Relaxed point defects in Be2SnGeAs4 (I-4)

Each is one defect in a periodic cell, named by the atoms that it adds and removes. Nearby atoms may have rearranged, and its site needn't be the most stable one. Unless it was free, the lattice is the bulk crystal's, which may come from another functional.

Fe in place of one Sn atom (As24Be12FeGe6Sn5, atomic moments summing to 3.6 μB), relaxed in r2SCAN:
48
Lattice="2.7544 -8.2633 -5.5395 2.7544 8.2633 -5.5395 8.2633 -2.7544 5.5395" pbc="T T T"
Be 5.498 -2.741 -8.291
Ge 8.241 0.013 -8.291
As 4.055 -3.919 -6.977
As 6.863 -1.5 -6.918
As 4.177 1.495 -6.916
Sn 5.516 -5.501 -5.54
Be 2.77 -2.735 -5.54
Be 8.231 -2.741 -5.502
Fe 5.52 0.005 -5.523
Be 2.782 2.728 -5.503
Be 8.251 2.727 -5.546
Sn 5.512 5.501 -5.538
As 4.033 -1.382 -4.209
As 7.005 1.382 -4.191
As 3.916 -6.961 -4.115
As 7.1 -4.055 -4.086
As 12.614 -4.06 -4.115
As 9.445 -1.461 -4.091
As 3.917 4.056 -4.085
Be 2.77 -5.519 -2.769
Be 8.272 -5.519 -2.775
Ge 5.499 -2.724 -2.788
Be 2.78 -0.016 -2.803
Be 8.255 -0.013 -2.796
Ge 5.504 2.72 -2.782
Ge 11.044 -2.76 -2.743
As 9.724 1.135 -1.46
As 6.786 4.359 -1.459
As 9.702 -9.863 -1.434
As 6.823 -6.667 -1.429
As 9.71 -4.354 -1.434
As 4.211 -4.341 -1.441
As 1.331 -1.166 -1.448
As 6.817 -1.157 -1.439
As 4.19 1.15 -1.436
Sn 8.274 -8.257 0.009
Sn 8.249 -2.765 0.001
Be 0.013 -0.007 -0.025
Be 5.504 -0.009 -0.012
Sn 8.259 2.749 0.002
As 9.879 -6.804 1.446
As 6.654 -4.234 1.447
As 4.33 -1.298 1.45
As 9.849 -1.312 1.439
As 6.668 1.288 1.432
Ge 8.28 -5.511 2.769
Be 5.5 -2.755 2.759
Ge 8.26 -0.007 2.773

Fe in place of one Sn atom (As24Be12FeGe6Sn5, charge +2, atomic moments summing to 2.3 μB), loosely relaxed in r2SCAN:
48
Lattice="2.7544 -8.2633 -5.5395 2.7544 8.2633 -5.5395 8.2633 -2.7544 5.5395" pbc="T T T"
Be 5.463 -2.735 -8.292
Ge 8.259 0.016 -8.279
As 4.061 -3.923 -6.982
As 6.883 -1.498 -6.868
As 4.149 1.521 -6.847
Sn 5.51 -5.501 -5.534
Be 8.262 -2.773 -5.478
Fe 5.526 0.005 -5.546
Be 2.735 2.758 -5.475
Sn 5.51 5.505 -5.518
As 4.055 -1.354 -4.231
As 6.991 1.371 -4.215
As 3.929 -6.974 -4.098
As 7.107 -4.069 -4.083
As 12.625 -4.05 -4.117
As 9.469 -1.474 -4.087
As 3.898 4.075 -4.071
Be 2.812 -5.524 -2.769
Be 8.275 -5.529 -2.788
Ge 5.536 -2.72 -2.803
Be 8.262 -0.065 -2.785
Be 2.754 0.062 -2.788
Ge 5.464 2.724 -2.791
Ge 11.02 2.741 -2.776
Be 8.232 5.504 -2.78
Ge 11.061 -2.759 -2.729
As 4.212 -4.322 -1.454
As 1.343 -1.171 -1.476
As 9.715 1.117 -1.474
As 6.777 4.342 -1.48
As 6.845 -6.663 -1.424
As 9.709 -4.349 -1.449
As 6.822 -1.165 -1.436
As 4.187 1.154 -1.437
Be 5.503 -5.529 -0.065
Be 11.012 -5.511 -0.059
Sn 8.288 -8.266 0.023
Sn 8.239 -2.785 -0.003
Be 0.018 0.009 -0.026
Be 5.504 -0.006 -0.011
Sn 8.263 2.75 -0.002
As 9.822 -1.308 1.436
As 6.67 1.292 1.43
As 9.906 -6.8 1.474
As 6.629 -4.245 1.454
As 4.332 -1.291 1.457
Ge 8.247 -0.009 2.772
As 6.952 -1.612 4.093

Fe in place of one Sn atom (As24Be12FeGe6Sn5, charge -4, atomic moments summing to 3.4 μB), relaxed in r2SCAN:
48
Lattice="2.7544 -8.2633 -5.5395 2.7544 8.2633 -5.5395 8.2633 -2.7544 5.5395" pbc="T T T"
Be 5.551 -2.745 -8.286
Ge 8.226 -0.06 -8.255
Be 5.484 2.73 -8.279
As 4.078 -3.879 -6.96
As 6.82 -1.529 -6.855
As 4.19 1.525 -6.861
Be 8.218 -2.74 -5.59
Be 2.794 2.731 -5.585
Sn 5.523 -5.517 -5.525
Be 2.774 -2.716 -5.522
Fe 5.504 -0.007 -5.544
Sn 11.012 0.009 -5.522
Be 8.239 2.698 -5.52
Sn 5.515 5.484 -5.521
As 3.988 -1.326 -4.215
As 7.015 1.321 -4.214
As 3.895 -6.967 -4.086
As 7.129 -4.04 -4.091
As 12.639 -4.05 -4.08
As 9.39 -1.471 -4.118
As 3.882 4.031 -4.086
Be 8.265 -5.507 -2.781
Ge 5.447 -2.716 -2.811
Be 2.779 -0.038 -2.814
Be 8.243 0.015 -2.83
Ge 5.558 2.71 -2.818
Ge 11.022 2.749 -2.756
Ge 11.056 -2.684 -2.723
As 6.833 -1.142 -1.458
As 9.704 -9.885 -1.43
As 6.819 -6.642 -1.445
As 4.207 -4.389 -1.421
As 9.718 -4.366 -1.444
As 1.33 -1.132 -1.431
As 4.198 1.128 -1.447
As 9.697 1.113 -1.436
As 6.803 4.382 -1.439
Sn 8.254 -2.759 0.004
Be 0.012 -0.003 -0.003
Be 5.519 -0.014 -0.039
Sn 8.271 2.773 -0.003
As 9.903 -6.801 1.443
As 6.633 -4.231 1.439
As 4.387 -1.3 1.429
As 9.896 -1.304 1.435
As 6.641 1.301 1.426
Be 5.509 -2.763 2.757
Ge 8.276 0.005 2.774

Fe in place of one Sn atom (As24Be12FeGe6Sn5, charge -3, atomic moments summing to 3 μB), relaxed in r2SCAN:
48
Lattice="2.7544 -8.2633 -5.5395 2.7544 8.2633 -5.5395 8.2633 -2.7544 5.5395" pbc="T T T"
Be 5.551 -2.741 -8.278
Ge 8.221 -0.073 -8.25
Be 5.481 2.728 -8.275
As 4.072 -3.905 -6.961
As 4.186 1.52 -6.853
As 6.821 -1.513 -6.844
Be 8.215 -2.74 -5.584
Be 2.798 2.74 -5.58
Sn 5.523 -5.521 -5.525
Be 2.768 -2.723 -5.523
Fe 5.503 -0.002 -5.536
Sn 11.002 0.004 -5.517
Be 8.242 2.696 -5.526
Sn 5.517 5.481 -5.524
As 3.996 -1.337 -4.221
As 7.012 1.328 -4.213
As 3.915 -6.972 -4.084
As 7.106 -4.045 -4.09
As 12.621 -4.05 -4.073
As 9.398 -1.473 -4.112
As 3.904 4.041 -4.084
Be 8.268 -5.512 -2.781
Ge 5.441 -2.716 -2.815
Be 2.783 -0.038 -2.818
Be 8.246 0.019 -2.83
Ge 5.567 2.714 -2.825
Ge 11.021 2.747 -2.76
Ge 11.056 -2.677 -2.716
As 6.818 -6.67 -1.45
As 6.833 -1.161 -1.46
As 4.201 1.149 -1.452
As 9.705 -9.861 -1.431
As 4.209 -4.373 -1.425
As 9.718 -4.351 -1.446
As 1.329 -1.158 -1.433
As 9.705 1.135 -1.437
As 6.797 4.377 -1.439
Sn 8.259 -2.76 0
Be 0.01 -0.009 0
Be 5.52 -0.012 -0.04
Sn 8.276 2.787 -0.013
As 9.879 -6.804 1.442
As 6.653 -4.232 1.435
As 4.364 -1.299 1.425
As 9.875 -1.298 1.434
As 6.674 1.301 1.421
Be 5.506 -2.761 2.755
Ge 8.276 0.005 2.773

Fe in place of one Sn atom (As24Be12FeGe6Sn5, charge -1, atomic moments summing to 4.2 μB), relaxed in r2SCAN:
48
Lattice="2.7544 -8.2633 -5.5395 2.7544 8.2633 -5.5395 8.2633 -2.7544 5.5395" pbc="T T T"
Be 5.537 -2.742 -8.284
Ge 8.236 -0.021 -8.274
Be 5.496 2.736 -8.294
As 4.065 -3.912 -6.967
As 6.89 -1.516 -6.885
As 4.146 1.517 -6.887
Be 8.247 -2.753 -5.557
Be 2.78 2.738 -5.554
Sn 5.513 -5.509 -5.528
Be 2.768 -2.732 -5.537
Fe 5.514 -0.001 -5.541
Sn 11.019 0.002 -5.523
Be 8.246 2.722 -5.55
Sn 5.508 5.497 -5.533
As 4.009 -1.372 -4.192
As 7.013 1.377 -4.188
As 3.916 -6.97 -4.096
As 7.107 -4.052 -4.095
As 12.619 -4.057 -4.089
As 9.434 -1.474 -4.097
As 3.908 4.05 -4.09
Be 8.269 -5.516 -2.778
Ge 5.494 -2.721 -2.804
Be 2.778 -0.018 -2.81
Be 8.248 0.003 -2.812
Ge 5.519 2.721 -2.803
Ge 11.02 2.751 -2.767
Be 8.257 5.498 -2.781
Ge 11.051 -2.731 -2.73
As 6.8 4.34 -1.451
As 9.704 -9.862 -1.431
As 6.821 -6.674 -1.437
As 9.713 -4.351 -1.435
As 4.208 -4.34 -1.448
As 1.325 -1.163 -1.447
As 6.819 -1.16 -1.443
As 9.712 1.142 -1.447
As 4.193 1.158 -1.44
Sn 8.256 -2.76 0.001
Be 0.01 -0.01 -0.013
Be 5.503 -0.009 -0.017
Sn 8.27 2.759 -0.001
As 9.872 -6.801 1.446
As 6.658 -4.229 1.434
As 4.335 -1.3 1.446
As 9.854 -1.297 1.436
As 6.673 1.292 1.431
Ge 8.265 0 2.778

Fe in place of one Sn atom (As24Be12FeGe6Sn5, charge +1, atomic moments summing to 2.9 μB), loosely relaxed in r2SCAN:
48
Lattice="2.7544 -8.2633 -5.5395 2.7544 8.2633 -5.5395 8.2633 -2.7544 5.5395" pbc="T T T"
Be 5.476 -2.722 -8.284
As 4.061 -3.901 -6.962
As 6.879 -1.45 -6.898
As 4.18 1.52 -6.899
Be 2.77 -2.703 -5.561
Be 8.212 2.716 -5.584
Sn 5.505 -5.478 -5.511
Be 8.233 -2.731 -5.494
Fe 5.5 0.004 -5.54
Be 2.751 2.735 -5.484
Sn 5.492 5.516 -5.53
As 4.071 -1.314 -4.155
As 6.966 1.363 -4.178
As 3.904 -6.947 -4.104
As 7.106 -4.036 -4.073
As 12.609 -4.045 -4.111
As 9.46 -1.443 -4.098
As 3.895 4.072 -4.075
Ge 5.493 -8.223 -2.757
Be 2.767 -5.494 -2.772
Be 8.277 -5.498 -2.768
Ge 5.521 -2.713 -2.759
Be 2.742 0.006 -2.762
Be 8.244 -0.05 -2.783
Ge 5.442 2.719 -2.759
Ge 11.008 2.755 -2.759
Be 8.221 5.518 -2.771
Ge 11.046 -2.746 -2.739
As 9.702 1.127 -1.465
As 6.77 4.346 -1.463
As 9.691 -9.854 -1.431
As 6.829 -6.643 -1.424
As 4.19 -4.318 -1.445
As 9.711 -4.323 -1.421
As 1.302 -1.162 -1.437
As 6.817 -1.155 -1.407
As 4.159 1.152 -1.403
Sn 8.284 -8.229 0.003
Sn 8.228 -2.774 0.033
Be 5.498 0.004 0.008
Sn 8.253 2.755 0.016
As 6.663 1.303 1.446
As 9.888 -6.763 1.459
As 6.607 -4.248 1.469
As 4.318 -1.288 1.455
As 9.828 -1.307 1.465
Ge 8.243 0.009 2.79
Be 8.263 -2.743 5.526

Cr in place of one Sn atom (As24Be12CrGe6Sn5, charge +2, atomic moments summing to 2.1 μB), relaxed in r2SCAN:
48
Lattice="2.7544 -8.2633 -5.5395 2.7544 8.2633 -5.5395 8.2633 -2.7544 5.5395" pbc="T T T"
Be 5.517 -0.013 -11.058
Be 5.518 -2.737 -8.284
Ge 8.236 -0.001 -8.263
Be 5.511 2.725 -8.29
As 4.06 -3.908 -6.971
As 6.904 -1.521 -6.879
As 4.136 1.519 -6.891
Cr 5.516 0.001 -5.571
Sn 5.516 -5.495 -5.507
Be 8.271 -2.76 -5.532
Be 2.76 -2.73 -5.519
Sn 11.029 0 -5.51
Be 8.244 2.711 -5.531
Be 2.771 2.758 -5.534
Sn 5.503 5.495 -5.509
As 4.029 -1.368 -4.222
As 6.99 1.377 -4.194
As 3.926 -6.979 -4.119
As 12.618 -4.07 -4.1
As 7.119 -4.041 -4.097
As 9.453 -1.482 -4.1
As 3.892 4.058 -4.09
Be 8.28 -5.516 -2.767
Ge 5.526 -2.713 -2.777
Be 2.772 0.022 -2.788
Be 8.255 -0.012 -2.807
Ge 5.492 2.732 -2.797
Ge 11.009 2.741 -2.76
Be 8.244 5.486 -2.763
Ge 11.056 -2.756 -2.748
As 6.836 -6.659 -1.466
As 4.198 -4.33 -1.495
As 1.339 -1.165 -1.497
As 9.707 1.132 -1.463
As 6.796 4.327 -1.466
As 9.709 -4.359 -1.447
As 6.823 -1.147 -1.428
As 4.182 1.153 -1.443
Sn 8.255 -2.764 0.025
Be 5.493 0.001 0.025
Sn 8.271 2.752 -0.004
As 9.884 -6.801 1.439
As 6.651 -4.244 1.422
As 4.328 -1.296 1.443
As 9.851 -1.289 1.431
As 6.67 1.291 1.425
Ge 8.26 0.001 2.786
As 6.946 -1.612 4.07

Cr in place of one Sn atom (As24Be12CrGe6Sn5, atomic moments summing to 2 μB), relaxed in r2SCAN:
48
Lattice="2.7544 -8.2633 -5.5395 2.7544 8.2633 -5.5395 8.2633 -2.7544 5.5395" pbc="T T T"
Be 5.506 -2.74 -8.286
Ge 8.253 0.004 -8.281
Be 5.523 2.735 -8.299
As 4.058 -3.922 -6.974
As 6.902 -1.514 -6.884
As 4.135 1.524 -6.876
Be 2.767 -2.744 -5.556
Cr 5.524 0.003 -5.558
Be 8.25 2.731 -5.572
Sn 5.509 -5.503 -5.531
Be 8.257 -2.761 -5.521
Be 2.758 2.748 -5.518
Sn 5.511 5.5 -5.536
As 4.023 -1.365 -4.205
As 7.006 1.384 -4.188
As 3.921 -6.971 -4.1
As 7.109 -4.059 -4.092
As 12.618 -4.057 -4.1
As 9.454 -1.47 -4.094
As 3.899 4.067 -4.086
Be 8.272 -5.52 -2.783
Ge 5.519 -2.721 -2.795
Be 2.776 0.007 -2.81
Be 8.251 -0.024 -2.803
Ge 5.488 2.732 -2.789
Be 8.251 5.499 -2.781
Ge 11.044 -2.758 -2.732
As 4.211 -4.328 -1.455
As 1.334 -1.164 -1.458
As 9.712 1.136 -1.458
As 6.795 4.339 -1.457
As 9.701 -9.869 -1.432
As 6.834 -6.665 -1.432
As 9.707 -4.36 -1.433
As 6.824 -1.162 -1.433
As 4.184 1.155 -1.435
Sn 8.275 -8.257 0.011
Sn 8.253 -2.772 0.004
Be 0.016 -0.007 -0.021
Be 5.501 -0.007 -0.013
Sn 8.267 2.75 -0.004
As 6.65 -4.237 1.443
As 4.332 -1.3 1.449
As 9.838 -1.299 1.441
As 6.669 1.291 1.429
As 9.883 -6.806 1.455
Ge 8.27 -5.515 2.77
Ge 8.249 -0.006 2.777

Cr in place of one Sn atom (As24Be12CrGe6Sn5, charge -2, atomic moments summing to 3.2 μB), relaxed in r2SCAN:
48
Lattice="2.7544 -8.2633 -5.5395 2.7544 8.2633 -5.5395 8.2633 -2.7544 5.5395" pbc="T T T"
Be 5.54 -2.747 -8.313
Ge 8.238 -0.036 -8.289
Be 5.487 2.727 -8.306
As 4.069 -3.899 -6.971
As 6.854 -1.506 -6.945
As 4.166 1.493 -6.934
Be 8.196 -2.719 -5.562
Be 2.828 2.714 -5.556
Sn 5.518 -5.51 -5.542
Be 2.756 -2.744 -5.527
Cr 5.525 -0.004 -5.499
Sn 10.991 -0.007 -5.52
Be 8.257 2.72 -5.525
Sn 5.516 5.484 -5.53
As 3.941 -1.41 -4.155
As 3.919 -6.968 -4.11
As 12.603 -4.058 -4.095
As 7.079 -4.033 -4.09
As 9.394 -1.471 -4.1
As 7.084 1.402 -4.135
As 3.931 4.029 -4.088
Be 8.259 -5.504 -2.782
Ge 5.439 -2.72 -2.784
Be 2.769 -0.047 -2.788
Be 8.27 0.021 -2.795
Ge 5.568 2.72 -2.797
Ge 11.028 2.748 -2.764
Ge 11.034 -2.719 -2.744
As 6.825 -1.155 -1.455
As 9.704 -9.852 -1.434
As 6.814 -6.673 -1.446
As 4.201 -4.377 -1.424
As 9.712 -4.352 -1.438
As 1.311 -1.168 -1.42
As 9.743 1.139 -1.421
As 4.206 1.156 -1.448
As 6.791 4.379 -1.432
Sn 8.267 -2.745 0
Be 5.518 -0.006 -0.03
Sn 8.273 2.772 -0.024
Be 11.012 5.497 -0.005
As 9.859 -6.815 1.43
As 6.674 -4.217 1.434
As 4.358 -1.296 1.426
As 9.877 -1.302 1.444
As 6.676 1.304 1.423
Be 5.506 -2.759 2.756
Ge 8.277 0.009 2.769

Cr in place of one Sn atom (As24Be12CrGe6Sn5, charge -1, atomic moments summing to 2.7 μB), relaxed in r2SCAN:
48
Lattice="2.7544 -8.2633 -5.5395 2.7544 8.2633 -5.5395 8.2633 -2.7544 5.5395" pbc="T T T"
Be 5.537 -2.731 -8.298
As 4.074 -3.894 -6.966
As 6.914 -1.475 -6.938
As 4.187 1.543 -6.932
Be 8.23 -2.732 -5.553
Sn 5.523 -5.491 -5.532
Be 2.781 -2.704 -5.535
Cr 5.462 -0.068 -5.541
Be 2.797 2.719 -5.543
Be 8.236 2.703 -5.549
Sn 5.509 5.488 -5.533
As 7.001 1.354 -4.209
As 3.923 -6.958 -4.116
As 12.609 -4.061 -4.1
As 7.102 -4.032 -4.086
As 9.438 -1.467 -4.105
As 3.978 -1.39 -4.077
As 3.911 4.044 -4.087
Ge 5.508 -8.269 -2.777
Be 2.752 -5.51 -2.787
Be 8.277 -5.499 -2.78
Ge 5.485 -2.738 -2.756
Be 2.746 -0.03 -2.751
Be 8.239 -0.01 -2.822
Ge 5.515 2.702 -2.803
Ge 11.023 2.74 -2.764
Be 8.25 5.5 -2.785
Ge 11.058 -2.726 -2.738
As 9.711 1.121 -1.454
As 6.784 4.34 -1.458
As 9.702 -9.855 -1.439
As 6.826 -6.663 -1.45
As 4.2 -4.366 -1.43
As 9.721 -4.335 -1.433
As 1.294 -1.175 -1.414
As 6.836 -1.169 -1.434
As 4.19 1.154 -1.424
Sn 8.264 -8.249 0.004
Sn 8.261 -2.766 0.021
Be 5.522 -0.009 -0.022
Sn 8.266 2.755 -0.016
Be 11.011 5.505 -0.007
As 9.875 -6.788 1.426
As 6.652 -4.241 1.444
As 4.354 -1.301 1.422
As 6.678 1.298 1.431
As 9.865 -1.308 1.455
Ge 8.274 0.01 2.778

Ni in place of one Sn atom (As24Be12Ge6NiSn5, charge -2, atomic moments summing to 1.6 μB), loosely relaxed in r2SCAN:
48
Lattice="2.7544 -8.2633 -5.5395 2.7544 8.2633 -5.5395 8.2633 -2.7544 5.5395" pbc="T T T"
Be 5.489 2.701 -8.253
Be 5.549 -2.707 -8.243
Ge 8.222 -0.044 -8.239
As 4.058 -3.916 -6.967
As 6.81 -1.429 -6.802
As 4.239 1.453 -6.802
Be 8.211 -2.73 -5.566
Be 2.816 2.73 -5.563
Sn 5.514 -5.526 -5.544
Sn 11.002 -0.005 -5.512
Sn 5.514 5.493 -5.529
Ni 5.502 -0.02 -5.41
As 3.975 -1.394 -4.252
As 7.026 1.385 -4.28
As 3.925 -6.976 -4.084
As 7.092 -4.053 -4.106
As 12.619 -4.051 -4.071
As 9.428 -1.489 -4.088
As 3.907 4.067 -4.074
Be 8.23 0.028 -2.858
Be 8.268 -5.515 -2.792
Ge 5.451 -2.714 -2.839
Be 2.783 -0.042 -2.842
Ge 5.557 2.715 -2.85
Ge 11.078 -2.703 -2.69
As 6.812 -1.156 -1.479
As 9.711 1.141 -1.451
As 4.204 1.156 -1.475
As 6.789 4.351 -1.452
As 9.705 -9.859 -1.427
As 6.829 -6.671 -1.445
As 9.714 -4.356 -1.446
As 4.215 -4.343 -1.443
As 1.328 -1.163 -1.442
Be 5.512 -5.519 -0.01
Be 11.002 -5.521 0.015
Sn 8.258 -2.749 -0.023
Be 0.012 -0.01 -0.002
Be 5.503 -0.01 -0.04
Sn 8.277 2.777 -0.008
As 6.674 -4.213 1.428
As 4.34 -1.29 1.444
As 9.863 -1.295 1.419
As 6.677 1.291 1.413
As 9.863 -6.833 1.463
Ge 8.269 -5.512 2.771
Be 5.505 -2.761 2.757
Ge 8.27 -0.004 2.767

Ni in place of one Sn atom (As24Be12Ge6NiSn5, atomic moments summing to 1.5 μB), relaxed in r2SCAN:
48
Lattice="2.7544 -8.2633 -5.5395 2.7544 8.2633 -5.5395 8.2633 -2.7544 5.5395" pbc="T T T"
Be 5.494 -2.718 -8.271
Ge 8.23 0.008 -8.274
Be 5.531 2.722 -8.287
As 4.056 -3.92 -6.976
As 6.815 -1.45 -6.863
As 4.222 1.457 -6.855
Be 8.236 2.712 -5.56
Sn 5.516 -5.504 -5.542
Be 2.78 -2.729 -5.542
Be 8.22 -2.724 -5.495
Ni 5.524 0.007 -5.518
Be 2.787 2.716 -5.496
Sn 5.511 5.499 -5.536
As 4.069 -1.341 -4.26
As 6.976 1.345 -4.234
As 3.922 -6.964 -4.111
As 7.096 -4.05 -4.089
As 12.618 -4.053 -4.112
As 9.456 -1.46 -4.086
As 3.911 4.063 -4.077
Be 8.271 -5.517 -2.783
Ge 5.491 -2.709 -2.803
Be 2.794 -0.013 -2.824
Be 8.241 -0.015 -2.811
Ge 5.507 2.713 -2.799
Be 8.248 5.506 -2.78
Ge 11.06 -2.752 -2.72
As 1.339 -1.168 -1.46
As 9.722 1.125 -1.464
As 6.774 4.362 -1.464
As 9.704 -9.862 -1.436
As 6.828 -6.666 -1.431
As 9.712 -4.357 -1.436
As 4.214 -4.336 -1.443
As 6.817 -1.159 -1.445
As 4.191 1.148 -1.448
Sn 8.28 -8.252 0.012
Sn 8.241 -2.778 -0.003
Be 0.02 -0.003 -0.029
Be 5.501 -0.011 -0.015
Sn 8.262 2.756 0.003
As 6.642 -4.247 1.448
As 9.84 -1.317 1.434
As 6.667 1.29 1.425
As 9.893 -6.811 1.46
As 4.324 -1.297 1.455
Ge 8.279 -5.518 2.767
Ge 8.257 -0.006 2.771

Ni in place of one Sn atom (As24Be12Ge6NiSn5, charge +2), relaxed in r2SCAN:
48
Lattice="2.7544 -8.2633 -5.5395 2.7544 8.2633 -5.5395 8.2633 -2.7544 5.5395" pbc="T T T"
Be 5.471 -2.715 -8.262
Ge 8.245 0.021 -8.266
Be 5.555 2.718 -8.281
As 4.064 -3.932 -6.978
As 6.837 -1.448 -6.811
As 4.179 1.49 -6.785
Sn 5.514 -5.507 -5.535
Be 8.256 -2.754 -5.485
Ni 5.527 0.015 -5.55
Be 2.734 2.75 -5.478
Sn 5.505 5.512 -5.534
As 4.082 -1.311 -4.296
As 6.962 1.34 -4.268
As 3.926 -6.971 -4.096
As 7.107 -4.061 -4.096
As 12.633 -4.042 -4.112
As 9.481 -1.465 -4.101
As 3.891 4.083 -4.075
Be 8.27 -5.524 -2.797
Ge 5.534 -2.703 -2.82
Be 8.236 -0.052 -2.815
Be 2.78 0.043 -2.834
Ge 5.463 2.717 -2.803
Ge 11.021 2.74 -2.771
Be 8.231 5.509 -2.782
Ge 11.063 -2.76 -2.71
As 4.205 -4.308 -1.458
As 1.352 -1.168 -1.489
As 4.181 1.143 -1.452
As 9.7 1.118 -1.483
As 6.781 4.34 -1.489
As 9.707 -9.874 -1.443
As 6.847 -6.66 -1.424
As 9.707 -4.356 -1.44
As 6.819 -1.16 -1.443
Be 5.472 -5.541 -0.082
Sn 8.3 -8.252 0.001
Be 11.029 -5.506 -0.049
Sn 8.22 -2.797 -0.008
Be 0.026 0.01 -0.032
Be 5.493 -0.011 -0.012
Sn 8.264 2.756 0.019
As 9.809 -1.311 1.428
As 6.665 1.291 1.421
As 9.906 -6.81 1.488
As 6.616 -4.262 1.459
As 4.318 -1.295 1.46
Ge 8.235 -0.006 2.774

Ni in place of one Sn atom (As24Be12Ge6NiSn5, charge -4, atomic moments summing to 1.3 μB), relaxed in r2SCAN:
48
Lattice="2.7544 -8.2633 -5.5395 2.7544 8.2633 -5.5395 8.2633 -2.7544 5.5395" pbc="T T T"
Be 5.558 -2.721 -8.27
Be 5.476 2.704 -8.265
Ge 8.201 -0.066 -8.244
As 4.075 -3.879 -6.968
As 6.753 -1.452 -6.819
As 4.256 1.446 -6.824
Be 8.185 -2.708 -5.584
Be 2.835 2.711 -5.576
Sn 5.522 -5.516 -5.542
Be 2.778 -2.73 -5.516
Ni 5.513 0.002 -5.47
Sn 11.003 0.006 -5.524
Be 8.231 2.701 -5.521
Sn 5.515 5.48 -5.523
As 4.013 -1.335 -4.258
As 7.005 1.323 -4.243
As 3.903 -6.968 -4.092
As 7.104 -4.031 -4.092
As 12.632 -4.05 -4.083
As 9.392 -1.47 -4.104
As 3.901 4.033 -4.069
Be 8.258 -5.505 -2.783
Ge 5.426 -2.698 -2.821
Be 2.797 -0.059 -2.838
Be 8.24 0.035 -2.845
Ge 5.578 2.694 -2.829
Be 8.257 5.501 -2.781
Ge 11.07 -2.685 -2.704
As 6.824 -1.132 -1.471
As 4.205 1.13 -1.46
As 9.707 -9.88 -1.43
As 6.805 -6.653 -1.449
As 4.203 -4.388 -1.427
As 9.721 -4.371 -1.442
As 1.333 -1.14 -1.437
As 9.719 1.121 -1.439
As 6.788 4.385 -1.437
Sn 8.253 -2.754 -0.011
Be 0.014 -0.009 -0.006
Be 5.513 -0.013 -0.04
Sn 8.274 2.777 -0.01
As 9.898 -6.813 1.449
As 6.637 -4.228 1.435
As 4.373 -1.294 1.437
As 9.898 -1.311 1.426
As 6.646 1.301 1.418
Ge 8.274 -5.511 2.775
Ge 8.281 0.003 2.765

Ni in place of one Sn atom (As24Be12Ge6NiSn5, charge -3, atomic moments summing to 0.9 μB), relaxed in r2SCAN:
48
Lattice="2.7544 -8.2633 -5.5395 2.7544 8.2633 -5.5395 8.2633 -2.7544 5.5395" pbc="T T T"
Be 5.553 -2.717 -8.269
Be 5.47 2.703 -8.266
Ge 8.191 -0.073 -8.243
As 4.066 -3.903 -6.973
As 6.751 -1.442 -6.816
As 4.247 1.444 -6.818
Be 8.18 -2.708 -5.58
Be 2.834 2.722 -5.577
Sn 5.517 -5.52 -5.544
Be 2.768 -2.733 -5.522
Ni 5.508 0.004 -5.469
Sn 10.993 0.002 -5.519
Be 8.23 2.702 -5.531
Sn 5.513 5.483 -5.53
As 4.015 -1.344 -4.266
As 6.997 1.332 -4.25
As 3.917 -6.97 -4.096
As 7.078 -4.035 -4.094
As 12.612 -4.049 -4.083
As 9.396 -1.469 -4.1
As 3.919 4.044 -4.073
Be 8.235 0.042 -2.852
Be 8.255 -5.509 -2.786
Ge 5.416 -2.696 -2.826
Be 2.795 -0.057 -2.845
Ge 5.583 2.7 -2.838
Ge 11.067 -2.679 -2.703
As 6.803 -6.679 -1.456
As 6.823 -1.149 -1.476
As 4.203 1.153 -1.467
As 9.703 -9.852 -1.439
As 4.198 -4.372 -1.435
As 9.714 -4.352 -1.447
As 1.328 -1.161 -1.443
As 9.719 1.145 -1.445
As 6.781 4.383 -1.442
Sn 8.248 -2.752 -0.016
Be 0.007 -0.011 -0.008
Be 5.51 -0.01 -0.045
Sn 8.274 2.791 -0.025
As 9.87 -6.813 1.444
As 6.655 -4.229 1.426
As 4.345 -1.29 1.431
As 9.872 -1.304 1.419
As 6.674 1.303 1.409
Ge 8.27 -5.511 2.769
Be 5.499 -2.759 2.751
Ge 8.277 0.005 2.759

Ni in place of one Sn atom (As24Be12Ge6NiSn5, charge -1, atomic moments summing to 2.2 μB), relaxed in r2SCAN:
48
Lattice="2.7544 -8.2633 -5.5395 2.7544 8.2633 -5.5395 8.2633 -2.7544 5.5395" pbc="T T T"
Be 5.532 -2.724 -8.264
Ge 8.228 -0.026 -8.259
Be 5.502 2.72 -8.273
As 4.065 -3.915 -6.964
As 6.85 -1.475 -6.835
As 4.182 1.486 -6.833
Ni 5.519 0.004 -5.55
Be 8.23 2.706 -5.56
Sn 5.516 -5.512 -5.529
Be 2.784 -2.722 -5.536
Be 8.238 -2.743 -5.544
Sn 11.027 0.008 -5.52
Be 2.78 2.732 -5.542
Sn 5.506 5.496 -5.533
As 4.056 -1.324 -4.247
As 6.974 1.337 -4.236
As 3.919 -6.972 -4.09
As 12.622 -4.052 -4.086
As 7.104 -4.05 -4.093
As 9.444 -1.472 -4.093
As 3.903 4.06 -4.081
Be 8.269 -5.517 -2.782
Ge 5.487 -2.707 -2.818
Be 2.795 -0.015 -2.832
Be 8.232 0 -2.829
Ge 5.52 2.712 -2.82
Ge 11.021 2.747 -2.768
Be 8.253 5.496 -2.781
Ge 11.062 -2.728 -2.71
As 1.336 -1.164 -1.459
As 9.707 1.135 -1.455
As 6.788 4.343 -1.458
As 9.705 -9.862 -1.431
As 6.825 -6.673 -1.437
As 9.714 -4.356 -1.434
As 4.21 -4.334 -1.45
As 6.819 -1.162 -1.447
As 4.193 1.155 -1.448
Sn 8.247 -2.77 -0.002
Be 0.018 -0.008 -0.016
Be 5.501 -0.01 -0.019
Sn 8.27 2.765 0
As 6.647 -4.243 1.436
As 9.846 -1.302 1.433
As 6.673 1.292 1.428
As 9.886 -6.803 1.458
As 4.33 -1.3 1.451
Ge 8.264 -0.001 2.778
